Relaxed surfaces of ScCdHf2N2 (P63/mmc)

Miller indices refer to the conventional cell with roughly a = 3.2 Å, c = 19.9 Å. A slab's termination, or an adsorbate's site, needn't be the most stable one. Unless it was free, the lattice is the bulk crystal's, which may come from another functional.

A (0001) slab (2 Cd, 4 Hf, 4 N and 2 Sc atoms), relaxed in r2SCAN with the first 5 atoms held:
12
Lattice="3.2398 0 0 -1.6199 2.8058 0 0 0 32.3199" pbc="T T F"
Sc 0 0 12.446
N 1.62 0.935 13.796
Hf 0 1.871 14.927
Cd 0 0 17.392
Hf 0 1.871 19.858
Cd 0 0 7.521
Hf 1.62 0.935 9.942
N 0 1.871 11.103
N 1.62 0.935 20.984
Sc 0 0 22.353
N 0 1.871 23.675
Hf 1.62 0.935 24.841

A (10-10) slab (8 Cd, 16 Hf, 16 N and 8 Sc atoms), relaxed in r2SCAN:
48
Lattice="3.2398 0 0 0 19.7849 0 0 0 29.0288" pbc="T T F"
Cd 0 4.946 7.72
Hf 1.62 2.438 8.635
Hf 1.62 7.455 8.635
N 0 1.279 9.357
N 0 8.613 9.357
Sc 1.62 0.041 10.44
Sc 1.62 9.851 10.44
Cd 1.62 4.946 10.455
Hf 0 2.523 11.306
Hf 0 7.369 11.306
N 0 11.247 11.282
N 0 18.43 11.282
N 1.62 1.302 12.217
N 1.62 8.59 12.217
Hf 1.62 12.321 12.175
Hf 1.62 17.357 12.175
Cd 0 14.839 12.999
Sc 0 0.048 13.145
Sc 0 9.844 13.145
Cd 0 4.946 13.202
Hf 1.62 2.51 14.039
Hf 1.62 7.382 14.039
N 1.62 11.249 14.004
N 1.62 18.428 14.004
N 0 1.357 15.025
N 0 8.536 15.025
Hf 0 12.403 14.99
Hf 0 17.275 14.99
Cd 1.62 14.839 15.827
Sc 1.62 9.941 15.884
Sc 1.62 19.736 15.884
Cd 1.62 4.946 16.03
N 0 11.195 16.812
N 0 18.483 16.812
Hf 0 2.428 16.854
Hf 0 7.464 16.854
N 1.62 1.355 17.746
N 1.62 8.538 17.746
Hf 1.62 12.416 17.722
Hf 1.62 17.262 17.722
Sc 0 9.934 18.589
Cd 0 14.839 18.574
Sc 0 19.744 18.589
N 1.62 11.172 19.671
N 1.62 18.505 19.671
Hf 0 12.33 20.394
Hf 0 17.347 20.394
Cd 1.62 14.839 21.308

A (10-11) slab (8 Cd, 16 Hf, 16 N and 8 Sc atoms), relaxed in r2SCAN with the first 24 atoms held:
48
Lattice="3.2398 0 0 1.6199 19.9829 0 0 0 29.0067" pbc="T T F"
N 3.24 10.606 12.088
Sc 1.62 19.195 12.361
N 1.62 7.801 12.635
Cd 3.24 4.109 13.056
N 3.24 17.727 13.098
Hf 1.62 11.594 13.173
Hf 1.62 1.537 13.636
Sc 3.24 9.007 13.75
Hf 1.62 16.476 13.865
Hf 1.62 6.419 14.328
N 3.24 0.286 14.403
Cd 3.24 13.904 14.445
N 1.62 10.212 14.866
Sc 3.24 18.801 15.139
N 3.24 7.408 15.413
Cd 1.62 3.715 15.834
N 1.62 17.333 15.876
Hf 3.24 11.201 15.951
Hf 3.24 1.143 16.414
Sc 1.62 8.613 16.528
Hf 3.24 16.082 16.643
Hf 3.24 6.025 17.106
Cd 1.62 13.51 17.223
N 3.24 19.875 17.181
Cd 3.24 4.86 7.708
Hf 1.62 2.234 8.241
N 3.24 0.987 8.802
Hf 1.62 7.242 8.939
Sc 3.24 19.584 9.7
N 3.24 8.264 9.828
N 1.62 18.088 10.346
Cd 1.62 4.473 10.375
Hf 3.24 1.942 10.902
Sc 1.62 9.378 11.091
Hf 3.24 16.906 11.095
N 1.62 0.615 11.637
Hf 3.24 6.76 11.572
Cd 1.62 14.366 11.745
N 3.24 9.76 17.602
Sc 1.62 18.411 17.81
N 1.62 6.968 18.145
Hf 1.62 10.85 18.699
N 3.24 17.016 18.747
Sc 3.24 8.232 19.173
Hf 1.62 15.773 19.289
Cd 3.24 13.255 20.073
N 1.62 9.288 20.452
Hf 3.24 10.375 21.205

A (10-12) slab (8 Cd, 16 Hf, 16 N and 8 Sc atoms), relaxed in r2SCAN:
48
Lattice="3.2398 0 0 0 20.5653 0 0 0 28.051" pbc="T T F"
Hf 1.62 6.659 7.798
Cd 1.62 3.768 8.603
N 0 7.63 8.679
Hf 0 1.252 9.047
N 1.62 20.503 9.41
Sc 1.62 8.534 10.063
Sc 0 19.035 10.121
Hf 0 5.913 10.279
N 1.62 17.457 10.558
Hf 0 16.188 11.115
N 0 9.643 11.212
Cd 1.62 13.559 11.349
Cd 0 3.155 11.513
N 1.62 6.873 11.482
Hf 1.62 0.608 11.632
N 0 19.758 12.173
Hf 1.62 10.553 12.264
Sc 0 7.889 12.68
Sc 1.62 18.3 12.724
Hf 1.62 5.28 12.979
N 0 16.727 13.175
Hf 1.62 15.344 13.813
N 1.62 9.057 13.864
Cd 0 12.725 13.87
Cd 1.62 2.481 14.181
N 0 6.15 14.187
Hf 0 20.428 14.238
N 1.62 19.044 14.876
Hf 0 9.927 15.072
Sc 0 17.471 15.327
Sc 1.62 7.317 15.371
Hf 0 4.654 15.787
N 1.62 16.014 15.878
Hf 0 14.599 16.419
Cd 1.62 12.051 16.538
N 0 8.333 16.569
Cd 0 1.647 16.702
N 1.62 5.563 16.839
Hf 1.62 19.584 16.936
N 0 18.315 17.493
Hf 1.62 9.293 17.772
Sc 1.62 16.736 17.93
Sc 0 6.672 17.988
N 0 15.269 18.641
Hf 1.62 13.954 19.004
N 1.62 7.576 19.372
Cd 0 11.438 19.448
Hf 0 8.547 20.253
